Relaxed structures from a DFT study of Ge on Ga's site at the threading mixed (a+c) dislocation in GaN (P63mc)

They can include metastable forms and reference structures, such as a clean host or a free molecule. Learned potentials proposed many of the starting structures, and made any amorphous part.

The defect in the dipole's cell (Ga335GeN336, charge +1), relaxed in r2SCAN:
672
Lattice="19.2073 -19.3712 2.4399 18.9034 19.3712 -3.2153 0 0 10.3674" pbc="T T T"
N 16.95 11.997 -1.866
N 21.708 9.215 -1.777
N 20.166 11.985 -1.759
N 23.334 11.996 -1.797
N 15.469 14.847 -1.808
N 18.723 14.769 -1.657
N 21.918 14.763 -1.638
Ga 28.035 7.454 -1.512
Ga 13.676 10.162 -1.549
Ga 26.446 10.167 -1.377
N 20.625 17.535 -1.43
N 17.446 17.57 -1.435
Ga 16.891 10.118 -1.275
Ga 15.335 12.946 -1.315
Ga 24.908 7.428 -1.203
Ga 23.296 10.16 -1.182
Ga 24.936 12.917 -1.19
Ga 26.612 4.72 -1.125
Ga 18.545 7.35 -1.14
Ga 21.754 7.389 -1.086
Ga 20.112 10.133 -1.15
Ga 18.571 12.897 -1.128
Ga 21.772 12.907 -1.092
Ga 17.152 15.693 -0.997
Ga 20.335 4.612 -0.911
Ga 23.508 4.648 -0.936
Ga 20.358 15.67 -0.938
Ga 28.586 2.091 -0.772
Ga 25.462 1.912 -0.687
Ga 19.084 18.448 -0.709
Ga 35.352 0.969 -0.61
Ga 32.223 1.273 -0.586
Ga 19.146 1.82 -0.621
Ga 22.306 1.864 -0.627
Ga 30.298 -0.487 -0.482
N 32.553 4.765 -0.392
Ga 21.063 -0.93 -0.291
Ga 24.224 -0.892 -0.315
Ga 27.359 -0.81 -0.326
N 7.079 4.64 -0.28
Ga 12.853 0.537 -0.127
Ga 34.172 3.789 -0.111
N 10.354 4.574 -0.112
N 8.861 7.396 -0.061
Ga 26.215 -3.635 0.032
Ga 9.883 0.84 0.029
Ga 6.733 0.911 0.038
N 31.314 -4.393 0.13
Ga 3.57 0.918 0.051
N 10.523 10.21 0.103
N 12.119 7.325 0.222
Ga 16.794 -3.801 0.316
Ga 29.493 -3.568 0.258
Ga 5.445 3.695 0.263
Ga 8.655 3.663 0.331
N 29.55 4.8 0.263
Ga 28.021 -6.384 0.367
N 13.718 4.408 0.403
N 27.975 7.473 0.427
N 13.72 10.183 0.424
Ga 7.21 6.468 0.455
Ga 11.928 3.574 0.558
Ga 10.428 6.411 0.641
N 15.328 7.284 0.592
N 26.402 10.185 0.567
Ga 31.273 -6.297 0.733
N 12.202 -4.771 0.72
Ga 31.18 4.083 0.716
N 24.888 7.419 0.743
N 16.914 10.126 0.691
N 15.37 12.973 0.654
Ga 15.397 -6.587 0.829
N 26.591 4.691 0.817
N 18.564 7.331 0.823
N 20.112 10.136 0.808
N 23.275 10.168 0.768
N 18.569 12.918 0.832
N 24.891 12.947 0.759
N 10.641 -7.436 0.877
N 17.131 4.503 0.929
Ga 29.601 6.614 0.876
N 21.758 7.375 0.869
Ga 12.081 9.204 0.869
N 21.746 12.929 0.862
N 33.465 -1.654 0.985
N 20.365 4.58 1.05
N 23.524 4.622 1.016
Ga 13.673 6.287 1.019
N 17.128 15.725 0.964
N 20.319 15.703 1.019
Ga 28.014 9.28 1.054
Ga 13.693 12.054 1.076
N 7.548 -7.386 1.23
Ga 13.845 -4.061 1.181
Ga 33.113 -3.541 1.243
N 28.654 2.011 1.171
Ga 15.275 9.173 1.19
N 19.034 18.491 1.245
Ga 12.274 -6.581 1.328
N 9.223 -4.665 1.261
N 35.357 1.022 1.347
N 32.247 1.335 1.338
N 19.175 1.777 1.339
N 22.341 1.831 1.331
N 25.505 1.873 1.272
Ga 26.496 6.538 1.312
Ga 24.874 9.253 1.337
N 30.296 -0.518 1.437
N 16.017 1.633 1.354
Ga 28.182 3.837 1.411
Ga 16.951 6.398 1.405
Ga 18.507 9.199 1.404
Ga 16.931 11.982 1.351
Ga 23.337 11.994 1.437
Ga 15.447 14.799 1.402
Ga 10.689 -9.236 1.493
N 6.156 -4.606 1.49
Ga 20.187 6.45 1.549
Ga 23.367 6.481 1.519
Ga 21.713 9.226 1.453
Ga 20.155 11.976 1.467
N 11.202 -1.985 1.56
N 24.252 -0.926 1.64
N 27.379 -0.85 1.621
Ga 15.611 3.505 1.59
Ga 18.702 14.742 1.564
Ga 21.901 14.746 1.591
N 8.056 -1.849 1.679
N 14.766 -1.369 1.703
N 17.909 -1.062 1.724
N 21.089 -0.969 1.666
Ga 35.135 -0.865 1.749
Ga 18.812 3.649 1.746
Ga 25.131 3.733 1.686
Ga 9.161 -6.502 1.773
Ga 10.829 -3.822 1.844
N 4.893 -1.832 1.757
N 12.836 0.568 1.803
Ga 21.997 3.696 1.772
N 34.141 3.865 1.82
Ga 17.429 17.527 1.784
Ga 20.601 17.51 1.796
N 23.038 -3.714 1.949
Ga 32.111 -0.585 1.888
N 19.878 -3.753 2.022
N 26.248 -3.672 1.994
N 3.593 0.941 2.006
N 6.757 0.939 1.992
N 9.898 0.882 1.981
Ga 27.157 1.035 2.001
Ga 30.365 1.49 2.038
N 23.068 -14.726 2.124
Ga 7.764 -3.708 2.129
Ga 17.675 0.826 2.106
Ga 20.812 0.907 2.082
Ga 23.974 0.949 2.052
Ga 33.859 2.014 2.141
N 19.898 -14.722 2.192
N 21.625 -6.489 2.19
N 24.819 -6.459 2.176
N 29.516 -3.556 2.2
Ga 14.658 0.574 2.249
N 5.469 3.719 2.221
N 21.629 -11.981 2.27
N 24.827 -11.969 2.253
N 23.269 -9.226 2.262
N 26.488 -9.197 2.324
N 28.059 -6.397 2.331
N 16.773 -3.886 2.253
Ga 4.628 -3.692 2.25
N 8.686 3.699 2.294
N 16.779 -14.659 2.383
N 18.472 -11.97 2.429
N 20.092 -9.249 2.358
N 18.474 -6.541 2.371
Ga 19.56 -1.887 2.441
Ga 22.721 -1.842 2.388
Ga 25.883 -1.792 2.387
Ga 29.044 -1.666 2.355
Ga 12.88 -1.401 2.403
Ga 9.706 -1.003 2.382
Ga 6.52 -0.931 2.448
N 7.233 6.488 2.415
Ga 19.614 -18.455 2.529
Ga 16.395 -2.038 2.532
Ga 3.347 -0.925 2.488
N 11.961 3.596 2.516
N 31.064 3.758 2.532
N 16.934 -9.26 2.615
N 10.464 6.431 2.608
Ga 21.478 -15.684 2.725
N 15.329 -11.942 2.745
N 31.34 -6.287 2.712
Ga 21.495 -4.624 2.691
Ga 24.671 -4.585 2.672
Ga 11.566 1.698 2.713
Ga 2.049 1.846 2.735
Ga 5.215 1.85 2.711
Ga 8.387 1.817 2.724
Ga 18.34 -15.675 2.84
Ga 23.238 -7.372 2.846
N 15.339 -6.562 2.767
Ga 27.929 -4.497 2.804
N 29.541 6.548 2.812
N 12.117 9.199 2.842
Ga 20.063 -12.918 2.941
Ga 23.223 -12.908 2.853
Ga 21.697 -10.154 2.938
Ga 24.874 -10.127 2.913
Ga 26.442 -7.328 2.905
Ga 18.39 -4.685 2.857
Ga 7.101 4.613 2.942
Ga 32.674 4.693 2.859
Ga 28.084 -10.114 3.039
N 13.784 -9.241 3.005
Ga 20.089 -7.411 2.95
N 13.727 -3.782 2.999
N 13.735 6.298 2.997
N 27.966 9.248 2.995
N 13.715 12.071 3.049
Ga 18.552 -10.162 3.116
Ga 29.677 -7.274 3.145
Ga 10.361 4.53 3.101
Ga 16.939 -12.883 3.175
N 12.199 -11.896 3.192
Ga 16.967 -7.441 3.231
N 33.112 -3.522 3.206
Ga 8.851 7.378 3.155
N 15.305 9.174 3.162
N 12.212 -6.528 3.267
Ga 15.318 -4.722 3.325
N 26.444 6.49 3.256
N 24.848 9.234 3.284
Ga 10.489 10.192 3.315
N 16.946 12.004 3.318
Ga 15.411 -10.143 3.441
N 10.634 -9.207 3.434
Ga 31.357 -4.424 3.364
N 28.094 3.741 3.35
N 16.977 6.379 3.371
Ga 12.08 7.297 3.431
N 18.52 9.198 3.365
N 21.707 9.216 3.407
N 20.165 11.987 3.425
N 23.334 11.997 3.387
N 15.457 14.87 3.376
N 15.541 3.518 3.526
Ga 29.683 4.76 3.493
N 20.178 6.427 3.506
N 23.335 6.447 3.47
N 18.719 14.771 3.527
N 21.917 14.763 3.546
Ga 13.824 -12.803 3.583
N 25.07 3.678 3.632
Ga 13.758 4.417 3.641
Ga 13.677 10.163 3.635
Ga 13.838 -7.443 3.664
N 9.102 -6.463 3.716
N 35.092 -0.825 3.711
N 18.77 3.619 3.704
N 21.948 3.653 3.726
Ga 28.033 7.459 3.67
N 17.437 17.571 3.745
N 10.734 -3.739 3.779
N 32.083 -0.566 3.823
Ga 15.294 7.289 3.803
Ga 26.445 10.169 3.807
N 20.623 17.534 3.753
Ga 12.263 -10.103 3.862
Ga 16.889 10.121 3.909
Ga 15.331 12.955 3.867
Ga 12.349 -4.726 3.965
N 20.761 0.859 4.036
N 23.918 0.896 4.009
N 27.104 0.981 3.964
N 30.305 1.362 3.984
Ga 18.544 7.351 4.043
Ga 24.907 7.429 3.98
Ga 20.111 10.134 4.034
Ga 23.295 10.161 4.001
Ga 24.935 12.918 3.994
Ga 10.706 -7.413 4.121
N 7.697 -3.659 4.075
N 17.628 0.786 4.055
N 33.835 2.091 4.097
Ga 17.084 4.554 4.142
Ga 26.612 4.722 4.056
Ga 21.754 7.389 4.098
Ga 18.57 12.899 4.056
Ga 21.772 12.907 4.092
N 4.575 -3.652 4.202
Ga 33.452 -1.735 4.222
N 14.621 0.547 4.182
Ga 23.508 4.648 4.248
Ga 17.148 15.696 4.189
Ga 20.357 15.67 4.246
N 22.674 -1.892 4.343
N 25.84 -1.845 4.343
N 28.97 -1.752 4.308
N 12.827 -1.329 4.34
N 9.646 -0.953 4.342
Ga 20.335 4.613 4.273
N 19.511 -1.94 4.396
N 3.292 -0.884 4.442
N 6.46 -0.885 4.404
Ga 28.602 2.096 4.405
N 19.63 -18.424 4.484
Ga 7.573 -7.382 4.47
Ga 9.252 -4.689 4.504
N 16.394 -2.115 4.483
Ga 25.465 1.914 4.499
Ga 19.084 18.449 4.474
N 21.448 -4.664 4.644
N 24.648 -4.618 4.632
Ga 35.342 0.97 4.56
Ga 32.202 1.258 4.565
Ga 15.992 1.709 4.576
Ga 19.146 1.821 4.563
Ga 22.307 1.865 4.557
N 21.492 -15.662 4.678
Ga 6.15 -4.621 4.726
Ga 30.312 -0.521 4.684
N 11.502 1.781 4.671
N 1.994 1.886 4.688
N 5.167 1.889 4.665
N 8.345 1.865 4.68
N 18.34 -15.645 4.789
N 23.232 -12.892 4.808
N 23.221 -7.387 4.801
N 18.316 -4.741 4.802
N 27.927 -4.545 4.775
Ga 11.15 -2.071 4.793
N 32.589 4.808 4.792
N 20.054 -12.903 4.89
N 21.683 -10.152 4.889
N 24.881 -10.123 4.871
N 20.046 -7.43 4.897
N 26.449 -7.343 4.868
Ga 8.025 -1.883 4.906
Ga 14.738 -1.285 4.941
Ga 17.888 -0.999 4.946
Ga 21.063 -0.929 4.893
Ga 24.224 -0.89 4.869
Ga 27.363 -0.808 4.854
N 7.079 4.64 4.904
N 28.109 -10.112 5.005
Ga 4.865 -1.855 4.985
N 16.908 -12.862 5.116
N 18.517 -10.162 5.06
N 29.716 -7.286 5.119
Ga 12.853 0.537 5.056
Ga 34.176 3.79 5.065
N 10.354 4.574 5.072
N 8.861 7.395 5.123
Ga 18.102 -17.507 5.249
N 16.901 -7.47 5.174
Ga 23.013 -3.68 5.176
Ga 26.216 -3.634 5.214
Ga 9.883 0.84 5.213
Ga 3.569 0.917 5.234
Ga 6.733 0.911 5.221
N 15.203 -4.811 5.263
N 31.32 -4.383 5.318
Ga 19.864 -3.712 5.254
N 10.522 10.206 5.286
Ga 19.956 -14.755 5.426
Ga 23.107 -14.752 5.353
N 15.356 -10.159 5.382
Ga 21.625 -6.463 5.422
Ga 24.801 -6.433 5.402
Ga 29.491 -3.56 5.443
Ga 5.445 3.694 5.447
N 29.528 4.83 5.437
N 12.119 7.324 5.405
N 13.76 -12.842 5.522
Ga 21.662 -11.991 5.503
Ga 24.839 -11.979 5.479
Ga 23.276 -9.216 5.492
Ga 26.474 -9.194 5.545
Ga 28.021 -6.383 5.549
Ga 16.795 -3.8 5.499
Ga 8.655 3.663 5.515
Ga 16.862 -14.704 5.626
Ga 20.121 -9.238 5.595
N 13.765 -7.477 5.604
Ga 18.497 -6.51 5.611
N 13.718 4.407 5.587
Ga 7.21 6.467 5.639
N 27.969 7.483 5.611
N 13.72 10.181 5.607
Ga 18.528 -11.985 5.669
Ga 11.928 3.573 5.741
N 12.201 -10.133 5.802
Ga 31.182 4.18 5.842
Ga 10.428 6.411 5.825
N 15.328 7.283 5.776
N 26.399 10.189 5.751
N 15.37 12.972 5.834
Ga 16.985 -9.264 5.856
Ga 31.273 -6.296 5.917
N 12.203 -4.769 5.903
N 24.887 7.421 5.926
N 16.914 10.125 5.874
N 24.89 12.949 5.943
Ga 15.401 -11.968 5.984
Ga 15.398 -6.585 6.012
N 26.588 4.694 5.999
N 18.564 7.331 6.007
N 20.112 10.136 5.991
N 23.274 10.169 5.951
N 18.569 12.918 6.015
N 21.746 12.929 6.046
N 10.641 -7.434 6.06
N 17.132 4.503 6.112
Ga 29.594 6.636 6.059
N 21.758 7.375 6.052
Ga 12.081 9.202 6.053
N 17.127 15.726 6.149
Ga 13.843 -9.265 6.248
N 33.422 -1.602 6.237
N 20.366 4.58 6.233
N 23.525 4.621 6.2
Ga 13.673 6.286 6.202
Ga 28.011 9.288 6.238
N 20.319 15.704 6.202
Ga 13.693 12.051 6.26
Ga 12.27 -11.925 6.434
N 7.547 -7.384 6.413
N 9.223 -4.664 6.444
Ga 13.846 -4.06 6.364
Ga 33.084 -3.542 6.428
N 28.692 2.02 6.36
Ga 15.275 9.172 6.374
N 19.038 18.491 6.428
Ga 12.274 -6.58 6.511
N 35.372 1.024 6.518
N 16.018 1.632 6.537
N 19.178 1.777 6.523
N 22.348 1.831 6.515
N 25.522 1.872 6.459
Ga 26.494 6.541 6.495
Ga 24.873 9.254 6.521
Ga 16.931 11.98 6.534
N 30.353 -0.651 6.601
N 32.262 1.263 6.555
Ga 28.178 3.847 6.586
Ga 16.951 6.398 6.589
Ga 18.507 9.199 6.587
Ga 21.713 9.226 6.637
Ga 23.336 11.994 6.621
Ga 15.447 14.793 6.587
Ga 10.688 -9.234 6.676
N 6.156 -4.606 6.674
N 11.202 -1.984 6.743
Ga 20.187 6.45 6.733
Ga 23.367 6.48 6.703
Ga 20.155 11.976 6.651
Ga 18.702 14.742 6.748
N 24.261 -0.926 6.824
N 27.407 -0.855 6.807
Ga 15.611 3.505 6.774
Ga 21.901 14.746 6.775
N 4.892 -1.832 6.94
N 8.056 -1.849 6.863
N 14.767 -1.368 6.887
N 17.911 -1.061 6.908
N 21.093 -0.968 6.85
Ga 35.153 -0.849 6.946
Ga 18.813 3.649 6.93
Ga 25.133 3.731 6.869
Ga 9.161 -6.501 6.957
Ga 10.829 -3.821 7.027
N 12.836 0.568 6.986
Ga 21.998 3.696 6.955
N 34.135 3.848 6.999
Ga 17.435 17.527 6.973
Ga 20.603 17.51 6.98
N 23.04 -3.713 7.133
Ge 32.066 -0.547 7.085
N 18.042 -17.46 7.201
N 19.879 -3.752 7.205
N 26.25 -3.673 7.176
N 3.594 0.941 7.189
N 6.757 0.939 7.176
N 9.898 0.882 7.164
Ga 23.984 0.949 7.235
Ga 27.187 1.033 7.182
N 23.068 -14.726 7.308
Ga 7.764 -3.707 7.312
Ga 17.677 0.826 7.289
Ga 20.816 0.908 7.265
Ga 30.435 1.76 7.284
Ga 33.897 2 7.329
N 19.899 -14.723 7.376
N 24.827 -11.97 7.437
N 23.27 -9.226 7.446
N 21.625 -6.488 7.374
N 24.819 -6.459 7.36
N 16.774 -3.884 7.436
Ga 4.627 -3.691 7.434
N 29.512 -3.587 7.392
Ga 14.658 0.574 7.433
N 5.468 3.719 7.405
N 21.63 -11.981 7.454
N 20.094 -9.247 7.542
N 26.486 -9.201 7.507
N 28.056 -6.407 7.514
N 8.685 3.699 7.477
N 16.785 -14.656 7.569
N 18.475 -11.968 7.613
N 18.476 -6.539 7.554
Ga 19.562 -1.886 7.625
Ga 22.726 -1.841 7.572
Ga 25.895 -1.79 7.568
Ga 29.051 -1.699 7.555
Ga 12.881 -1.401 7.587
Ga 9.706 -1.003 7.566
Ga 6.52 -0.931 7.632
N 31.051 3.731 7.647
N 7.232 6.488 7.599
Ga 19.611 -18.455 7.711
Ga 16.396 -2.037 7.715
Ga 3.346 -0.925 7.671
N 11.961 3.596 7.7
N 16.939 -9.254 7.798
N 10.464 6.43 7.792
Ga 21.478 -15.685 7.909
N 15.341 -11.927 7.927
N 31.339 -6.294 7.894
Ga 21.496 -4.623 7.875
Ga 24.672 -4.584 7.855
Ga 11.566 1.698 7.897
Ga 2.052 1.846 7.918
Ga 5.215 1.85 7.894
Ga 8.387 1.817 7.907
Ga 18.341 -15.676 8.023
Ga 23.223 -12.909 8.037
Ga 23.238 -7.372 8.03
N 15.34 -6.56 7.951
Ga 18.391 -4.684 8.041
Ga 27.922 -4.513 7.991
Ga 32.674 4.662 8.045
N 29.546 6.535 7.997
N 12.116 9.198 8.025
Ga 20.064 -12.918 8.125
Ga 21.697 -10.154 8.122
Ga 24.873 -10.128 8.097
Ga 20.09 -7.41 8.134
Ga 26.439 -7.333 8.089
Ga 7.101 4.613 8.126
Ga 28.083 -10.116 8.223
N 13.787 -9.237 8.189
N 13.728 -3.781 8.182
N 13.734 6.297 8.18
N 27.968 9.244 8.179
N 13.715 12.067 8.233
Ga 18.554 -10.16 8.299
Ga 29.675 -7.279 8.329
Ga 10.361 4.53 8.285
Ga 8.851 7.378 8.339
N 15.305 9.172 8.346
Ga 16.942 -12.88 8.357
N 12.203 -11.888 8.377
Ga 16.97 -7.437 8.415
N 33.107 -3.531 8.385
N 26.446 6.487 8.439
N 12.213 -6.526 8.451
Ga 15.319 -4.72 8.509
Ga 31.348 -4.435 8.549
N 28.096 3.739 8.53
N 18.521 9.196 8.549
N 24.849 9.233 8.468
Ga 10.488 10.191 8.498
Ga 15.416 -10.133 8.625
N 10.633 -9.203 8.617
N 16.977 6.378 8.555
Ga 12.079 7.296 8.615
N 15.541 3.518 8.71
Ga 29.68 4.756 8.695
N 20.178 6.426 8.69
N 23.336 6.447 8.653
Ga 13.841 -12.773 8.771
Ga 13.839 -7.439 8.848
N 25.071 3.677 8.816
Ga 13.758 4.416 8.825
N 9.101 -6.461 8.9
N 35.108 -0.816 8.891
N 18.77 3.618 8.888
N 21.949 3.652 8.909
Ga 12.264 -10.095 9.045
N 10.734 -3.739 8.963
N 32.097 -0.569 8.955
Ga 15.294 7.288 8.986
Ga 12.349 -4.725 9.149
N 27.1 0.974 9.14
N 17.627 0.785 9.239
N 20.76 0.858 9.219
N 23.916 0.894 9.191
N 30.319 1.384 9.174
Ga 10.706 -7.41 9.305
N 7.697 -3.659 9.258
N 33.851 2.086 9.27
Ga 17.084 4.553 9.326
N 4.575 -3.652 9.386
Ga 33.477 -1.752 9.395
N 14.621 0.546 9.366
N 22.674 -1.893 9.526
N 25.842 -1.848 9.523
N 28.985 -1.749 9.501
N 12.827 -1.328 9.523
N 9.646 -0.952 9.525
N 19.511 -1.941 9.58
N 3.293 -0.883 9.626
N 6.46 -0.884 9.588
N 19.633 -18.424 9.667
Ga 7.572 -7.38 9.654
Ga 9.252 -4.688 9.688
N 16.393 -2.116 9.667
N 21.447 -4.665 9.827
N 24.647 -4.619 9.816
Ga 15.992 1.708 9.76
N 5.167 1.89 9.849
N 21.492 -15.662 9.862
Ga 6.15 -4.62 9.91
N 11.502 1.782 9.855
N 1.996 1.887 9.871
N 8.345 1.865 9.864
N 18.34 -15.645 9.973
N 23.231 -12.892 9.991
N 23.22 -7.387 9.984
N 18.315 -4.743 9.986
N 27.924 -4.547 9.961
Ga 11.15 -2.071 9.976
N 20.052 -12.903 10.074
N 21.682 -10.152 10.073
N 24.88 -10.123 10.055
N 20.045 -7.431 10.081
N 26.448 -7.343 10.053
Ga 8.025 -1.882 10.09
Ga 14.738 -1.285 10.124
Ga 17.888 -1 10.129
N 18.514 -10.165 10.244
N 28.109 -10.113 10.189
Ga 4.866 -1.854 10.169
N 16.903 -12.868 10.299
N 29.715 -7.288 10.303
Ga 18.112 -17.506 10.434
N 16.899 -7.474 10.358
N 15.202 -4.813 10.446
Ga 19.863 -3.713 10.438
Ga 23.012 -3.68 10.36
Ga 23.107 -14.752 10.537
Ga 19.956 -14.755 10.611
N 15.352 -10.169 10.567
Ga 21.623 -6.463 10.606
Ga 24.8 -6.434 10.585
N 13.751 -12.868 10.711
Ga 21.66 -11.991 10.687
Ga 24.839 -11.979 10.663
Ga 23.275 -9.216 10.676
Ga 26.473 -9.194 10.729
Ga 16.858 -14.71 10.808
Ga 20.119 -9.24 10.779
N 13.764 -7.48 10.788
Ga 18.495 -6.512 10.795
Ga 18.524 -11.988 10.852
N 12.201 -10.139 10.985
Ga 16.982 -9.27 11.041
Ga 15.395 -11.979 11.172
Ga 13.842 -9.267 11.433
Ga 12.27 -11.929 11.621
N 18.046 -17.46 12.386
